Relaxed structures from a DFT study of the aqueous equilibrium [Hf(C2O4)(OH)2(H2O)3] + C2H2O4 ⇌ [Hf(C2O4)2(H2O)4] + H2O; ligand, in any protonation state: oxalate

They can include metastable forms and fragments. Learned potentials proposed many of the starting structures.

A dissolved species (4 C, 8 H, 1 Hf and 12 O atoms, singlet), relaxed in B3LYP-D4 in a continuum of water:
25
pbc="F F F"
Hf -0.104 0.023 0.17
O -0.317 1.633 -1.285
C 0.668 1.978 -2.042
O 0.649 2.849 -2.904
C 1.957 1.153 -1.749
O 1.783 0.29 -0.802
O 2.994 1.337 -2.371
O -0.813 -1.086 -1.514
C -0.519 -2.333 -1.691
O -0.86 -3.024 -2.64
C 0.35 -2.905 -0.531
O 0.614 -2.016 0.366
O 0.713 -4.074 -0.519
O -1.23 -0.855 1.953
O 1.445 -0.034 1.878
O -2.342 0.527 0.017
O -0.205 1.929 1.392
H -0.743 -1.477 2.519
H -1.728 -0.272 2.55
H 2.14 0.644 1.833
H 1.907 -0.89 1.912
H -2.764 0.969 0.773
H -2.541 1.081 -0.757
H -0.771 2.655 1.082
H -0.283 1.898 2.36

A dissolved species (4 C, 6 H, 1 Hf and 11 O atoms, singlet), relaxed in B3LYP-D4 in a continuum of water:
22
pbc="F F F"
Hf 0.065 -0.183 -0.034
O -1.961 0.443 0.241
C -2.585 1.107 -0.68
O -3.74 1.5 -0.628
C -1.683 1.373 -1.925
O -0.484 0.899 -1.768
O -2.097 1.966 -2.907
O 3.571 2.111 0.076
C 2.498 1.556 0.258
O 1.924 0.716 -0.543
C 1.653 1.811 1.548
O 0.549 1.124 1.556
O 2.028 2.576 2.42
O -0.565 -1.851 -1.389
O -0.781 -1.472 1.602
O 1.582 -1.774 0.419
H 2.446 -1.746 -0.025
H -1.331 -1.739 -1.977
H -1.655 -1.215 1.945
H -0.552 -2.78 -1.104
H 1.351 -2.71 0.548
H -0.233 -1.711 2.369

A dissolved species (4 C, 8 H, 1 Hf and 12 O atoms, singlet), relaxed in B3LYP-D4 in a continuum of water:
25
pbc="F F F"
Hf -0.013 -0.115 0.144
O -0.246 2.003 -0.137
C -1.346 2.515 -0.578
O -1.55 3.702 -0.8
C -2.448 1.439 -0.813
O -2.04 0.248 -0.528
O -3.562 1.743 -1.221
O 0.359 -0.211 -1.965
C 1.506 0.102 -2.471
O 1.791 0.102 -3.661
C 2.548 0.496 -1.381
O 2.057 0.444 -0.19
O 3.695 0.81 -1.678
O -1.396 -0.807 1.82
O 1.272 -1.731 1.134
O 0.626 0.888 2.102
O -0.687 -2.173 -0.602
H -2.26 -1.178 1.577
H -1.062 -1.328 2.57
H 0.859 -2.451 1.639
H 2.049 -1.443 1.642
H 1.35 1.531 2.016
H 0.859 0.316 2.852
H -1.221 -2.729 -0.009
H -1.14 -2.175 -1.462

A dissolved species (4 C, 8 H, 1 Hf and 12 O atoms, singlet), relaxed in B3LYP-D4 in a continuum of water:
25
pbc="F F F"
Hf 0.159 -0.042 -0.09
O -1.195 -1.736 -0.234
C -1.879 -2.126 0.787
O -2.687 -3.047 0.809
C -1.574 -1.284 2.063
O -0.688 -0.366 1.848
O -2.134 -1.504 3.128
O -1.672 0.973 -0.578
C -1.877 2.207 -0.252
O -2.894 2.85 -0.475
C -0.656 2.835 0.483
O 0.315 1.998 0.626
O -0.667 4 0.862
O -0.177 -0.335 -2.335
O 1.881 -0.132 1.425
O 1.456 -1.871 -0.537
O 1.88 0.918 -1.234
H -0.999 -0.797 -2.57
H 0.528 -0.757 -2.854
H 1.657 0.192 2.313
H 2.732 0.274 1.191
H 2.42 -1.783 -0.619
H 1.168 -2.478 -1.239
H 2.525 0.377 -1.72
H 2.376 1.633 -0.801

A dissolved species with 12 outer waters (4 C, 32 H, 1 Hf and 24 O atoms, singlet), relaxed in B3LYP-D4 in a continuum of water:
61
pbc="F F F"
Hf 0.002 0.291 -0.402
O -1.292 -1.492 -0.128
C -1.822 -1.767 1.002
O -2.652 -2.653 1.215
C -1.307 -0.849 2.144
O -0.488 0.05 1.724
O -1.671 -1.012 3.306
O -2.024 1.067 -0.573
C -2.344 2.256 -0.22
O -3.465 2.756 -0.32
C -1.14 3.045 0.359
O -0.036 2.398 0.247
O -1.271 4.156 0.871
O -0.668 -0.243 -2.417
O 1.92 0.583 0.771
O 1.367 -1.473 -0.75
O 1.371 1.353 -1.851
H -1.602 -0.601 -2.549
H -0.085 -0.614 -3.138
H 1.833 1.099 1.624
H 2.7 0.919 0.305
H 1.723 -1.836 0.119
H 0.908 -2.235 -1.202
H 2.049 0.777 -2.287
H 1.848 2.147 -1.491
O -0.172 -3.417 -1.8
H -0.887 -2.917 -1.354
H -0.315 -3.265 -2.747
O -4.901 0.848 -1.885
H -4.457 1.544 -1.351
H -5.383 1.328 -2.575
O 0.868 4.373 2.723
H 1.623 4.812 2.302
H 0.155 4.398 2.045
O -3.693 -3.37 -1.296
H -3.194 -4.13 -1.633
H -3.317 -3.201 -0.401
O 2.567 -0.766 3.733
H 3.448 -0.777 4.137
H 2.353 0.18 3.59
O -3.119 -1.101 -2.816
H -3.32 -1.903 -2.277
H -3.742 -0.408 -2.496
O 1.342 1.691 3.1
H 0.469 1.28 2.938
H 1.201 2.667 3.001
O 2.332 3.55 -0.596
H 1.569 3.364 -0.01
H 3.116 3.388 -0.049
O 3.023 -0.581 -2.766
H 3.992 -0.593 -2.756
H 2.719 -1.068 -1.969
O 2.144 -2.477 1.571
H 2.332 -1.843 2.303
H 2.91 -3.069 1.54
O 0.301 -1.278 5.355
H -0.4 -1.129 4.691
H 1.131 -1.147 4.852
O 0.875 -1.271 -4.332
H 1.764 -1.061 -3.969
H 0.813 -0.772 -5.161

A dissolved species with 12 outer waters (4 C, 32 H, 1 Hf and 24 O atoms, singlet), relaxed in B3LYP-D4 in a continuum of water:
61
pbc="F F F"
Hf -0.231 -0.103 0.26
O -1.464 -1.883 0.4
C -2.211 -2.133 1.41
O -2.953 -3.111 1.525
C -2.088 -1.052 2.519
O -1.314 -0.094 2.182
O -2.683 -1.153 3.596
O -2.145 0.836 -0.323
C -2.468 1.995 0.141
O -3.566 2.534 0.043
C -1.275 2.701 0.849
O -0.218 1.983 0.862
O -1.375 3.834 1.325
O -0.581 -0.617 -1.864
O 1.281 -0.116 1.882
O 1.161 -1.882 -0.098
O 1.447 0.951 -0.83
H -1.37 -1.172 -2.132
H 0.124 -0.742 -2.545
H 1.122 0.469 2.674
H 2.248 -0.029 1.651
H 1.989 -1.681 -0.588
H 0.749 -2.654 -0.582
H 2.174 0.372 -1.18
H 1.886 1.682 -0.313
O -1.553 0.946 5.122
H -1.99 0.197 4.654
H -1.535 0.688 6.056
O 2.78 2.8 0.615
H 2.252 3.237 1.336
H 3.246 3.511 0.15
O 3.855 0.351 1.321
H 4.1 -0.093 0.494
H 3.652 1.278 1.059
O 1.274 3.896 2.635
H 1.137 3.09 3.183
H 0.404 4.025 2.203
O 3.096 -0.92 -1.8
H 2.655 -0.937 -2.682
H 4.051 -0.859 -1.953
O -2.678 -2.066 -2.573
H -2.654 -2.331 -3.504
H -2.686 -2.91 -2.062
O -2.053 1.774 -3.189
H -2.053 1.248 -2.367
H -2.412 1.173 -3.86
O -2.547 -4.32 -0.966
H -3.041 -5.142 -1.107
H -2.771 -4.01 -0.056
O 1.321 -0.64 -3.814
H 1.148 -1.034 -4.681
H 1.163 0.335 -3.904
O 0.734 1.996 -3.423
H 0.973 1.799 -2.495
H -0.251 1.968 -3.416
O 0.187 -4.016 -1.396
H -0.776 -4.168 -1.251
H 0.274 -3.869 -2.35
O 0.892 1.471 4.014
H 0.013 1.282 4.438
H 1.552 1.315 4.707
